Relaxed structures from a DFT study of interstitial Ta at the Lomer edge dislocation in Si (Fd-3m)

They can include metastable forms and reference structures, such as a clean host or a free molecule. Learned potentials proposed many of the starting structures, and made any amorphous part.

The defect in the dipole's cell (Si560Ta, charge +2, net moment 1 μB), relaxed in r2SCAN:
561
Lattice="19.118 -19.3038 -1.9265 19.1181 19.3038 1.9234 0 0 15.3992" pbc="T T T"
Si 17.443 -15.851 -0.142
Si 19.236 -17.263 -0.004
Si 21.236 -15.865 -0.007
Si 15.902 -11.687 -0.016
Si 19.634 -11.724 -0.02
Si 23.476 -11.732 -0.005
Si 12.129 -11.532 -0.037
Si 25.454 -10.368 -0.003
Si 10.181 -10.281 -0.006
Si 14.062 -10.289 0.004
Si 17.785 -10.313 0
Si 21.564 -10.337 0
Si 8.274 -6.47 -0.001
Si 12.116 -6.468 -0.002
Si 15.826 -6.304 -0.002
Si 19.529 -6.191 -0.002
Si 23.395 -6.164 -0.003
Si 27.346 -6.038 -0.003
Si 31.271 -6.038 -0.003
Si 10.194 -5.236 -0.001
Si 6.489 -5.021 0
Si 13.898 -5.018 -0.001
Si 17.579 -4.811 -0.002
Si 21.394 -4.805 -0.002
Si 25.287 -4.739 -0.003
Si 33.332 -4.743 -0.003
Si 29.308 -4.578 -0.004
Si 9.005 -1.244 -0.001
Si 11.386 -1.243 -0.001
Si 5.417 -0.767 -0.001
Si 14.976 -0.763 -0.002
Si 1.551 -0.719 -0.004
Si 18.846 -0.709 -0.001
Si 22.715 -0.669 -0.002
Si 35.914 -0.659 0.011
Si 26.65 -0.553 -0.004
Si 31.919 -0.579 -0.008
Si 34.609 2.065 1.793
Si 18.836 -18.585 1.923
Si 17.664 -14.482 1.927
Si 21.419 -14.509 1.923
Si 19.586 -13.074 1.922
Si 23.409 -13.128 1.923
Si 15.8 -12.982 1.923
Si 10.197 -9.007 1.924
Si 14.054 -9.002 1.924
Si 17.783 -8.977 1.923
Si 21.555 -8.946 1.922
Si 25.45 -8.934 1.922
Si 29.312 -8.928 1.922
Si 8.26 -7.745 1.924
Si 12.127 -7.742 1.923
Si 15.896 -7.614 1.923
Si 19.63 -7.557 1.923
Si 23.475 -7.564 1.922
Si 27.376 -7.484 1.922
Si 10.194 -3.99 1.924
Si 6.584 -3.721 1.924
Si 13.805 -3.718 1.924
Si 17.387 -3.456 1.923
Si 21.212 -3.435 1.923
Si 25.156 -3.344 1.922
Si 33.455 -3.347 1.923
Si 29.297 -3.12 1.923
Si 8.505 -2.476 1.924
Si 11.882 -2.475 1.924
Si 4.987 -2.097 1.925
Si 15.401 -2.094 1.923
Si 19.197 -2.051 1.923
Si 23.052 -2.02 1.923
Si 35.553 -2.019 1.927
Si 27.051 -1.898 1.922
Si 31.551 -1.915 1.926
Si 7.946 1.895 1.924
Si 12.451 1.896 1.924
Si 3.953 2.018 1.923
Si 16.451 2.022 1.923
Si 20.309 2.054 1.923
Si 24.105 2.096 1.922
Si 30.998 2.415 1.92
Si 27.623 2.477 1.919
Si 10.198 3.111 1.924
Si 6.053 3.344 1.922
Si 14.345 3.344 1.924
Si 18.292 3.439 1.924
Si 22.118 3.462 1.923
Si 25.7 3.725 1.921
Si 32.877 3.711 1.906
Si 29.332 3.975 1.907
Si 8.261 7.483 1.924
Si 12.132 7.483 1.924
Si 16.037 7.57 1.924
Si 19.878 7.564 1.924
Si 23.608 7.626 1.922
Si 27.381 7.74 1.922
Si 10.197 8.927 1.924
Si 14.058 8.935 1.924
Si 17.954 8.958 1.924
Si 21.719 8.989 1.923
Si 25.455 9.007 1.924
Si 23.681 12.995 1.924
Si 16.109 13.138 1.925
Si 19.973 13.115 1.925
Si 18.106 14.504 1.927
Si 21.927 14.49 1.925
Si 19.235 -17.263 3.849
Si 23.476 -11.731 3.85
Si 25.455 -10.367 3.848
Si 14.062 -10.289 3.843
Si 17.786 -10.312 3.847
Si 21.564 -10.337 3.845
Si 8.275 -6.471 3.849
Si 12.116 -6.468 3.849
Si 15.826 -6.304 3.849
Si 19.529 -6.191 3.848
Si 23.395 -6.164 3.847
Si 27.345 -6.039 3.847
Si 31.271 -6.038 3.848
Si 10.194 -5.236 3.849
Si 6.49 -5.022 3.849
Si 13.898 -5.019 3.848
Si 17.579 -4.811 3.848
Si 21.394 -4.805 3.848
Si 25.287 -4.739 3.847
Si 33.333 -4.745 3.848
Si 29.307 -4.579 3.848
Si 9.004 -1.244 3.848
Si 11.385 -1.242 3.849
Si 5.412 -0.766 3.85
Si 14.976 -0.762 3.848
Si 1.535 -0.704 3.849
Si 18.846 -0.708 3.848
Si 22.715 -0.668 3.848
Si 26.648 -0.553 3.848
Si 31.932 -0.559 3.847
Si 35.878 -0.646 3.847
Si 7.547 0.546 3.849
Si 12.842 0.547 3.849
Si 3.604 0.67 3.849
Si 16.784 0.67 3.848
Si 20.655 0.712 3.848
Si 24.522 0.764 3.848
Si 34.055 0.782 3.844
Si 28.095 1.241 3.847
Si 30.466 1.209 3.848
Ta 34.694 3.486 3.844
Si 10.197 4.572 3.849
Si 6.176 4.739 3.849
Si 14.219 4.74 3.849
Si 18.11 4.808 3.849
Si 21.922 4.815 3.849
Si 25.588 5.019 3.848
Si 29.271 5.192 3.848
Si 8.237 6.037 3.849
Si 12.158 6.036 3.849
Si 16.109 6.169 3.849
Si 19.972 6.197 3.849
Si 23.667 6.315 3.848
Si 27.37 6.466 3.848
Si 31.087 6.564 3.844
Si 17.955 10.349 3.849
Si 21.722 10.324 3.848
Si 25.459 10.292 3.848
Si 14.057 10.369 3.849
Si 16.036 11.735 3.849
Si 19.876 11.746 3.849
Si 23.613 11.681 3.848
Si 12.13 11.819 3.849
Si 20.307 17.253 3.849
Si 21.235 -15.866 3.853
Si 15.903 -11.686 3.861
Si 19.634 -11.724 3.865
Si 12.129 -11.533 3.882
Si 10.181 -10.281 3.853
Si 32.874 5.143 3.854
Si 22.119 15.846 3.851
Si 18.288 15.876 3.853
Si 17.443 -15.851 3.989
Si 18.868 -18.593 5.777
Si 21.406 -14.493 5.778
Si 17.604 -14.427 5.826
Si 19.561 -13.082 5.792
Si 23.406 -13.133 5.774
Si 15.827 -12.977 5.791
Si 10.194 -9.005 5.78
Si 14.055 -9.007 5.774
Si 17.783 -8.979 5.776
Si 21.554 -8.949 5.774
Si 25.451 -8.933 5.773
Si 29.312 -8.928 5.773
Si 8.258 -7.744 5.774
Si 12.128 -7.745 5.771
Si 15.895 -7.617 5.773
Si 19.629 -7.559 5.771
Si 23.473 -7.566 5.771
Si 27.376 -7.484 5.773
Si 10.194 -3.991 5.773
Si 6.585 -3.722 5.774
Si 13.805 -3.718 5.773
Si 17.387 -3.456 5.773
Si 21.212 -3.435 5.772
Si 25.157 -3.344 5.772
Si 33.455 -3.347 5.772
Si 29.298 -3.12 5.772
Si 8.505 -2.476 5.773
Si 11.882 -2.476 5.774
Si 4.987 -2.098 5.774
Si 15.401 -2.095 5.773
Si 19.197 -2.05 5.773
Si 23.052 -2.02 5.773
Si 35.554 -2.019 5.767
Si 27.051 -1.897 5.773
Si 31.551 -1.914 5.769
Si 7.946 1.894 5.774
Si 12.451 1.896 5.774
Si 3.952 2.017 5.776
Si 16.451 2.022 5.774
Si 20.309 2.054 5.773
Si 24.105 2.096 5.775
Si 30.996 2.414 5.777
Si 27.623 2.477 5.776
Si 10.198 3.111 5.774
Si 6.053 3.343 5.775
Si 14.345 3.344 5.774
Si 18.292 3.439 5.774
Si 22.118 3.462 5.775
Si 25.7 3.725 5.775
Si 32.872 3.714 5.793
Si 29.332 3.975 5.788
Si 8.261 7.483 5.774
Si 12.132 7.483 5.774
Si 16.037 7.57 5.774
Si 19.878 7.564 5.774
Si 23.608 7.625 5.774
Si 27.381 7.74 5.774
Si 10.197 8.927 5.774
Si 14.058 8.935 5.774
Si 17.954 8.958 5.774
Si 21.719 8.989 5.774
Si 25.455 9.008 5.772
Si 23.683 12.993 5.772
Si 16.11 13.137 5.774
Si 19.975 13.113 5.774
Si 18.108 14.501 5.774
Si 21.928 14.487 5.773
Si 34.605 2.07 5.897
Si 19.211 -17.244 7.698
Si 21.227 -15.865 7.701
Si 17.406 -15.834 7.707
Si 15.893 -11.665 7.711
Si 19.645 -11.717 7.71
Si 23.476 -11.73 7.698
Si 12.13 -11.552 7.702
Si 25.455 -10.368 7.697
Si 10.192 -10.294 7.698
Si 14.049 -10.284 7.703
Si 17.789 -10.313 7.701
Si 21.566 -10.332 7.702
Si 8.274 -6.471 7.7
Si 12.116 -6.469 7.696
Si 15.826 -6.304 7.698
Si 19.529 -6.191 7.697
Si 23.396 -6.164 7.696
Si 27.346 -6.038 7.698
Si 31.271 -6.038 7.698
Si 10.194 -5.237 7.697
Si 6.49 -5.022 7.699
Si 13.898 -5.019 7.698
Si 17.579 -4.812 7.697
Si 21.394 -4.805 7.697
Si 25.287 -4.739 7.696
Si 33.332 -4.743 7.698
Si 29.308 -4.578 7.699
Si 9.005 -1.245 7.699
Si 11.386 -1.244 7.699
Si 5.417 -0.767 7.699
Si 14.976 -0.763 7.698
Si 1.551 -0.718 7.703
Si 18.845 -0.709 7.698
Si 22.714 -0.669 7.698
Si 35.914 -0.659 7.683
Si 26.649 -0.553 7.7
Si 31.92 -0.579 7.703
Si 7.55 0.545 7.699
Si 12.842 0.546 7.699
Si 3.61 0.667 7.702
Si 16.783 0.67 7.698
Si 20.654 0.711 7.698
Si 24.521 0.763 7.7
Si 28.099 1.239 7.703
Si 30.476 1.221 7.719
Si 10.198 4.572 7.699
Si 6.178 4.741 7.7
Si 14.22 4.74 7.699
Si 18.111 4.808 7.699
Si 21.925 4.817 7.699
Si 25.602 5.024 7.7
Si 33.031 5.024 7.707
Si 29.312 5.233 7.703
Si 8.238 6.036 7.699
Si 12.159 6.036 7.699
Si 16.11 6.169 7.699
Si 19.974 6.197 7.699
Si 23.675 6.314 7.699
Si 27.388 6.468 7.699
Si 31.231 6.466 7.706
Si 17.955 10.349 7.699
Si 21.721 10.324 7.699
Si 25.457 10.292 7.698
Si 14.057 10.369 7.699
Si 16.036 11.734 7.699
Si 19.875 11.746 7.699
Si 23.612 11.681 7.697
Si 12.13 11.819 7.699
Si 22.119 15.845 7.696
Si 18.288 15.876 7.695
Si 20.307 17.253 7.697
Si 34.051 0.722 7.756
Si 18.852 -18.59 9.623
Si 17.595 -14.475 9.623
Si 21.406 -14.491 9.622
Si 19.546 -13.098 9.622
Si 23.406 -13.133 9.622
Si 15.83 -12.996 9.623
Si 10.197 -9.012 9.624
Si 14.049 -8.996 9.623
Si 17.785 -8.974 9.623
Si 21.561 -8.94 9.622
Si 25.451 -8.934 9.622
Si 29.313 -8.928 9.622
Si 8.262 -7.749 9.624
Si 12.123 -7.74 9.623
Si 15.895 -7.615 9.623
Si 19.631 -7.555 9.622
Si 23.477 -7.56 9.622
Si 27.377 -7.486 9.622
Si 10.196 -3.993 9.624
Si 6.585 -3.722 9.624
Si 13.805 -3.72 9.623
Si 17.387 -3.457 9.622
Si 21.211 -3.436 9.623
Si 25.156 -3.345 9.623
Si 33.457 -3.344 9.622
Si 29.296 -3.122 9.626
Si 8.507 -2.478 9.623
Si 11.883 -2.477 9.624
Si 4.988 -2.098 9.624
Si 15.401 -2.096 9.623
Si 19.197 -2.051 9.623
Si 23.052 -2.021 9.623
Si 35.557 -2.012 9.62
Si 27.05 -1.899 9.625
Si 31.547 -1.915 9.635
Si 7.945 1.895 9.624
Si 12.45 1.895 9.624
Si 3.947 2.021 9.625
Si 16.449 2.022 9.623
Si 20.305 2.054 9.623
Si 24.097 2.097 9.624
Si 34.531 2.116 9.63
Si 27.613 2.479 9.626
Si 30.994 2.47 9.626
Si 10.198 3.111 9.624
Si 6.051 3.343 9.624
Si 14.344 3.344 9.624
Si 18.289 3.438 9.624
Si 22.113 3.462 9.624
Si 25.691 3.723 9.625
Si 32.913 3.714 9.629
Si 29.307 3.987 9.627
Si 8.262 7.483 9.624
Si 12.133 7.483 9.624
Si 16.037 7.571 9.624
Si 19.878 7.564 9.624
Si 23.608 7.627 9.624
Si 27.38 7.745 9.623
Si 10.197 8.927 9.624
Si 14.058 8.935 9.624
Si 17.954 8.958 9.624
Si 21.719 8.99 9.624
Si 25.455 9.008 9.622
Si 23.681 12.994 9.622
Si 16.109 13.138 9.624
Si 19.973 13.116 9.623
Si 18.106 14.504 9.621
Si 21.927 14.49 9.622
Si 19.211 -17.244 11.547
Si 21.227 -15.865 11.544
Si 17.406 -15.834 11.539
Si 15.893 -11.665 11.534
Si 19.645 -11.717 11.534
Si 23.476 -11.729 11.545
Si 12.13 -11.553 11.544
Si 25.455 -10.368 11.547
Si 10.192 -10.294 11.549
Si 14.049 -10.284 11.544
Si 17.789 -10.313 11.545
Si 21.566 -10.332 11.542
Si 8.274 -6.471 11.547
Si 12.116 -6.469 11.55
Si 15.826 -6.305 11.548
Si 19.529 -6.192 11.548
Si 23.395 -6.164 11.548
Si 27.344 -6.041 11.547
Si 31.271 -6.038 11.547
Si 6.489 -5.023 11.548
Si 13.898 -5.019 11.549
Si 17.578 -4.812 11.548
Si 21.394 -4.805 11.548
Si 25.286 -4.74 11.548
Si 33.334 -4.742 11.548
Si 29.304 -4.584 11.547
Si 9.005 -1.245 11.548
Si 11.386 -1.244 11.548
Si 5.416 -0.766 11.549
Si 14.976 -0.763 11.548
Si 1.545 -0.707 11.549
Si 18.846 -0.709 11.548
Si 22.716 -0.669 11.548
Si 35.905 -0.66 11.547
Si 26.654 -0.548 11.547
Si 31.951 -0.549 11.547
Si 7.549 0.545 11.548
Si 12.842 0.546 11.548
Si 3.609 0.668 11.549
Si 16.783 0.67 11.548
Si 20.654 0.712 11.548
Si 24.523 0.765 11.548
Si 34.09 0.764 11.545
Si 28.11 1.241 11.547
Si 30.491 1.238 11.548
Si 10.198 4.572 11.549
Si 6.177 4.741 11.548
Si 14.219 4.741 11.549
Si 18.11 4.808 11.548
Si 21.924 4.818 11.549
Si 25.601 5.026 11.548
Si 33.016 5.028 11.548
Si 29.311 5.239 11.548
Si 8.238 6.036 11.549
Si 12.158 6.036 11.549
Si 16.11 6.169 11.549
Si 19.973 6.198 11.549
Si 23.674 6.314 11.548
Si 27.387 6.47 11.548
Si 31.231 6.473 11.546
Si 17.955 10.35 11.549
Si 21.72 10.326 11.549
Si 25.457 10.292 11.547
Si 14.058 10.37 11.549
Si 16.036 11.735 11.549
Si 19.873 11.749 11.549
Si 23.612 11.681 11.546
Si 12.131 11.819 11.549
Si 22.121 15.842 11.55
Si 18.288 15.878 11.544
Si 10.194 -5.237 11.55
Si 20.311 17.249 11.551
Si 17.604 -14.427 13.421
Si 18.868 -18.593 13.468
Si 21.407 -14.493 13.467
Si 19.562 -13.082 13.452
Si 23.406 -13.133 13.47
Si 15.827 -12.977 13.454
Si 10.193 -9.004 13.467
Si 14.055 -9.007 13.472
Si 17.782 -8.979 13.47
Si 21.554 -8.95 13.471
Si 25.45 -8.935 13.472
Si 29.312 -8.928 13.472
Si 8.257 -7.743 13.473
Si 12.128 -7.745 13.475
Si 15.895 -7.617 13.473
Si 19.629 -7.559 13.474
Si 23.473 -7.566 13.473
Si 27.375 -7.486 13.473
Si 10.194 -3.991 13.474
Si 6.585 -3.722 13.473
Si 13.805 -3.719 13.473
Si 17.387 -3.456 13.472
Si 21.212 -3.435 13.472
Si 25.156 -3.344 13.472
Si 33.457 -3.344 13.473
Si 29.296 -3.122 13.468
Si 8.505 -2.476 13.473
Si 11.883 -2.476 13.474
Si 4.988 -2.098 13.473
Si 15.401 -2.095 13.473
Si 19.197 -2.051 13.473
Si 23.052 -2.02 13.472
Si 35.557 -2.011 13.474
Si 27.05 -1.898 13.47
Si 31.547 -1.915 13.459
Si 7.945 1.895 13.473
Si 12.45 1.896 13.473
Si 3.947 2.021 13.473
Si 16.449 2.022 13.473
Si 20.305 2.054 13.472
Si 24.097 2.097 13.472
Si 34.531 2.116 13.46
Si 27.613 2.479 13.469
Si 30.994 2.47 13.47
Si 10.198 3.111 13.473
Si 6.051 3.343 13.473
Si 14.344 3.344 13.473
Si 18.289 3.438 13.473
Si 22.113 3.462 13.473
Si 25.691 3.723 13.471
Si 32.913 3.714 13.467
Si 29.307 3.987 13.468
Si 8.262 7.483 13.473
Si 12.133 7.483 13.473
Si 16.038 7.571 13.474
Si 19.877 7.565 13.473
Si 23.608 7.627 13.472
Si 27.38 7.745 13.472
Si 10.197 8.926 13.473
Si 14.058 8.935 13.474
Si 17.954 8.959 13.474
Si 21.719 8.99 13.473
Si 25.454 9.009 13.473
Si 23.683 12.991 13.472
Si 16.109 13.138 13.474
Si 19.971 13.119 13.474
Si 18.101 14.51 13.474
Si 21.929 14.486 13.473
Si 34.049 0.722 15.334
Si 7.549 0.546 15.398
Si 12.842 0.547 15.398
Si 3.61 0.667 15.396
Si 16.783 0.67 15.398
Si 20.654 0.712 15.397
Si 24.522 0.764 15.396
Si 28.1 1.24 15.391
Si 30.477 1.223 15.378
Si 10.198 4.572 15.398
Si 6.178 4.741 15.397
Si 14.22 4.741 15.398
Si 18.111 4.808 15.398
Si 21.925 4.817 15.398
Si 25.602 5.024 15.396
Si 33.032 5.022 15.392
Si 29.313 5.233 15.392
Si 8.238 6.036 15.398
Si 12.159 6.036 15.398
Si 16.11 6.169 15.399
Si 19.974 6.198 15.398
Si 23.675 6.314 15.397
Si 27.389 6.468 15.396
Si 31.232 6.464 15.386
Si 17.954 10.349 15.399
Si 21.719 10.326 15.398
Si 25.457 10.293 15.398
Si 14.057 10.369 15.399
Si 16.036 11.735 15.399
Si 19.873 11.749 15.399
Si 23.612 11.682 15.399
Si 12.13 11.819 15.398
Si 22.122 15.841 15.396
Si 18.288 15.878 15.404
Si 20.311 17.249 15.394
